Relaxed structures: P63/mmc K3Bi(0001) on Fm-3m Cs2PtCl6(111)

4 cells of K3Bi(0001) on 3 of Cs2PtCl6(111), with [2-1-10] along [1-21]; the film is strained by +1.5% and +1.5% in the plane and −0.3% along its normal. The learned potential PET-MAD placed the film on the substrate, for up to three pairs of terminations. DFT then relaxed up to 6 Å on each side of the interface, with the rest of the substrate held and the rest of the film rigid, and the same atoms of each slab alone.

The interface (20 Bi, 72 Cl, 24 Cs, 60 K and 12 Pt atoms), relaxed in r2SCAN+rVV10:
188
Lattice="0 12.4348 0 -10.7689 -6.2174 0 0 0 64" pbc="T T F"
Cl -9.109 -5.258 7.831
Cs -10.764 -2.073 7.772
Cl -7.178 -1.908 7.832
Cl -8.832 0.957 7.835
Cl -5.52 0.959 7.831
Cl -1.653 0.957 7.835
Cs -7.174 4.145 7.772
Cl -3.589 4.309 7.832
Cl -5.242 7.174 7.835
Cl -1.93 7.176 7.831
Cs -3.585 10.362 7.772
Cl 0.001 10.527 7.832
Pt -10.765 -6.215 9.181
Pt -7.175 0.002 9.181
Pt -3.586 6.219 9.181
Cl -8.827 -0.952 10.539
Cl -5.525 -0.951 10.542
Cl -7.179 1.908 10.54
Cl 0.001 1.908 10.54
Cl -9.114 5.267 10.542
Cl -5.237 5.265 10.539
Cl -1.935 5.267 10.542
Cl -3.589 8.125 10.54
Cl -1.647 11.482 10.539
Cs -7.173 -4.14 10.685
Cs -10.763 2.077 10.685
Cs -3.584 2.077 10.685
Cs -7.179 0 13.619
Cs 0 0 13.619
Cs -3.59 6.217 13.619
Cl -8.833 -3.19 13.734
Cl -5.526 -3.19 13.734
Cl -3.59 0.163 13.734
Cl -9.115 3.027 13.734
Cl -5.243 3.027 13.734
Cl -1.936 3.027 13.734
Cl -7.179 6.38 13.734
Cl 0 6.38 13.734
Cl -1.654 9.245 13.734
Pt -7.179 -4.145 15.084
Pt -3.59 2.072 15.084
Pt 0 8.29 15.084
Cl -8.833 -5.1 16.435
Cl -7.179 -2.235 16.435
Cl -9.115 1.118 16.435
Cl -5.243 1.118 16.435
Cl -1.936 1.118 16.435
Cl -3.59 3.982 16.435
Cl -5.526 7.335 16.435
Cl -1.654 7.335 16.435
Cl 0 10.2 16.435
Cs -3.59 -2.073 16.55
Cs -7.179 4.145 16.55
Cs 0 4.145 16.55
Cs -7.179 -4.145 19.481
Cs -3.59 2.072 19.481
Cs 0 8.29 19.481
Cl -9.115 -1.118 19.596
Cl -5.243 -1.118 19.596
Cl -1.936 -1.118 19.596
Cl -7.179 2.235 19.596
Cl 0 2.235 19.596
Cl -8.833 5.1 19.596
Cl -5.526 5.1 19.596
Cl -1.654 5.1 19.596
Cl -3.59 8.453 19.596
Pt -3.59 -2.073 20.946
Pt -7.179 4.145 20.946
Pt 0 4.145 20.946
Cl -9.115 -3.027 22.297
Cl -5.243 -3.027 22.297
Cl -3.59 -0.163 22.297
Cl -8.833 3.19 22.297
Cl -5.526 3.19 22.297
Cl -1.654 3.19 22.297
Cl -7.179 6.054 22.297
Cl 0 6.054 22.297
Cl -1.936 9.408 22.297
Cs -7.179 0 22.412
Cs 0 0 22.412
Cs -3.59 6.217 22.412
Cl -1.268 7.526 25.004
Cs -3.548 10.193 25.224
Cs -0.065 4.25 25.283
Cl -1.647 0.99 25.387
Cs -7.149 4.098 25.372
Cl -3.587 4.432 25.46
Cl -5.283 7.147 25.475
Cl -0.045 10.548 25.487
Cl -8.781 0.735 25.645
Cl -5.537 0.773 25.638
Cl -9.129 7.145 25.579
Cl -7.1 -2.079 25.79
Pt -0.097 -0.004 26.844
Pt -3.624 6.304 26.819
Pt -7.146 -0.137 27.083
Cs -3.567 2.255 27.861
Cs -0.106 8.226 27.958
Cl -1.897 -0.953 28.059
Cl -3.656 8.255 28.103
Cs -7.152 7.973 28.181
Cl -7.241 1.854 28.289
Cl -0.113 1.931 28.299
Cl -9.294 5.165 28.348
Cl -1.995 5.363 28.252
Cl -8.779 -1.119 28.541
Cl -5.468 -0.917 28.639
Cl -5.804 4.539 29.242
K -0.206 4.137 30.446
K -3.981 6.425 30.353
K -0.591 -0.168 30.562
K -5.443 1.683 30.77
K -7.902 4.525 31.205
K -6.925 -1.749 31.363
Bi -8.831 -4.741 32.815
Bi -3.352 -1.618 32.848
K -1.377 7.741 32.769
Bi -8.584 1.341 32.886
Bi -3.005 4.348 32.977
K -1.521 1.336 33.803
K -5.293 7.639 34.215
K -10.13 -1.639 34.425
K -5.278 1.446 34.471
K -10.089 4.441 34.457
K -8.635 -4.808 36.399
K -3.251 -1.699 36.399
K -8.635 1.409 36.399
K -3.251 4.518 36.399
Bi -10.43 -1.699 38.208
K -6.84 -1.699 38.208
Bi -5.046 1.409 38.208
K -1.456 1.409 38.208
Bi -10.43 4.518 38.208
K -6.84 4.518 38.208
Bi -5.046 7.627 38.208
K -1.456 7.627 38.208
K -8.635 -4.808 40.017
K -3.251 -1.699 40.017
K -8.635 1.409 40.017
K -3.251 4.518 40.017
K -10.43 -1.699 41.81
K -5.046 1.409 41.81
K -10.43 4.518 41.81
K -5.046 7.627 41.81
Bi -8.635 -4.808 43.619
K -6.84 -1.699 43.619
Bi -3.251 -1.699 43.619
Bi -8.635 1.409 43.619
K -1.456 1.409 43.619
K -6.84 4.518 43.619
Bi -3.251 4.518 43.619
K -1.456 7.627 43.619
K -10.43 -1.699 45.428
K -5.046 1.409 45.428
K -10.43 4.518 45.428
K -5.046 7.627 45.428
K -8.635 -4.808 47.221
K -3.251 -1.699 47.221
K -8.635 1.409 47.221
K -3.251 4.518 47.221
Bi -10.43 -1.699 49.029
K -6.84 -1.699 49.029
Bi -5.046 1.409 49.029
K -1.456 1.409 49.029
Bi -10.43 4.518 49.029
K -6.84 4.518 49.029
Bi -5.046 7.627 49.029
K -1.456 7.627 49.029
K -8.635 -4.808 50.838
K -3.251 -1.699 50.838
K -8.635 1.409 50.838
K -3.251 4.518 50.838
K -10.438 -1.704 52.625
K -5.054 1.405 52.625
K -10.438 4.514 52.625
K -5.054 7.623 52.625
K -6.837 -1.702 54.429
K -1.452 1.407 54.429
K -6.837 4.516 54.429
K -1.452 7.625 54.429
Bi -8.623 -4.801 54.491
Bi -3.238 -1.693 54.491
Bi -8.623 1.416 54.491
Bi -3.238 4.525 54.491
K -10.428 -1.699 56.244
K -5.043 1.41 56.244
K -10.428 4.519 56.244
K -5.043 7.627 56.244

The strained slab of P63/mmc K3Bi(0001) alone (20 Bi and 60 K atoms), relaxed in r2SCAN+rVV10:
80
Lattice="0 12.4348 0 -10.7689 -6.2174 0 0 0 38.4" pbc="T T F"
K -10.439 -1.723 6.557
K -5.046 1.388 6.566
K -10.421 4.489 6.559
K -5.065 7.608 6.561
Bi -8.631 -4.829 8.323
Bi -3.246 -1.727 8.324
Bi -8.633 1.387 8.322
Bi -3.248 4.49 8.321
K -6.847 -1.721 8.42
K -1.455 1.379 8.409
K -6.837 4.494 8.419
K -1.46 7.606 8.405
K -10.435 -1.729 10.206
K -5.048 1.377 10.21
K -10.436 4.485 10.208
K -5.041 7.605 10.21
K -8.645 -4.838 11.998
K -3.26 -1.73 11.998
K -8.645 1.379 11.998
K -3.26 4.488 11.998
Bi -10.439 -1.73 13.806
K -6.85 -1.73 13.806
Bi -5.055 1.379 13.806
K -1.465 1.379 13.806
Bi -10.439 4.488 13.806
K -6.85 4.488 13.806
Bi -5.055 7.597 13.806
K -1.465 7.596 13.806
K -8.645 -4.838 15.616
K -3.26 -1.73 15.616
K -8.645 1.379 15.616
K -3.26 4.488 15.616
K -10.439 -1.73 17.408
K -5.055 1.379 17.408
K -10.439 4.488 17.408
K -5.055 7.597 17.408
Bi -8.645 -4.838 19.217
K -6.85 -1.73 19.217
Bi -3.26 -1.73 19.217
Bi -8.645 1.379 19.217
K -1.465 1.379 19.217
K -6.85 4.488 19.217
Bi -3.26 4.488 19.217
K -1.465 7.596 19.217
K -10.439 -1.73 21.026
K -5.055 1.379 21.026
K -10.439 4.488 21.026
K -5.055 7.597 21.026
K -8.645 -4.838 22.819
K -3.26 -1.73 22.819
K -8.645 1.379 22.819
K -3.26 4.488 22.819
Bi -10.439 -1.73 24.628
K -6.85 -1.73 24.628
Bi -5.055 1.379 24.628
K -1.465 1.379 24.628
Bi -10.439 4.488 24.628
K -6.85 4.488 24.628
Bi -5.055 7.597 24.628
K -1.465 7.596 24.628
K -8.645 -4.838 26.437
K -3.26 -1.73 26.437
K -8.645 1.379 26.437
K -3.26 4.488 26.437
K -10.448 -1.734 28.223
K -5.063 1.375 28.223
K -10.448 4.484 28.223
K -5.063 7.592 28.223
K -6.846 -1.732 30.028
K -1.462 1.377 30.028
K -6.846 4.486 30.028
K -1.462 7.594 30.028
Bi -8.632 -4.832 30.089
Bi -3.248 -1.723 30.089
Bi -8.632 1.386 30.089
Bi -3.248 4.495 30.089
K -10.437 -1.729 31.843
K -5.053 1.38 31.843
K -10.437 4.488 31.843
K -5.053 7.597 31.843
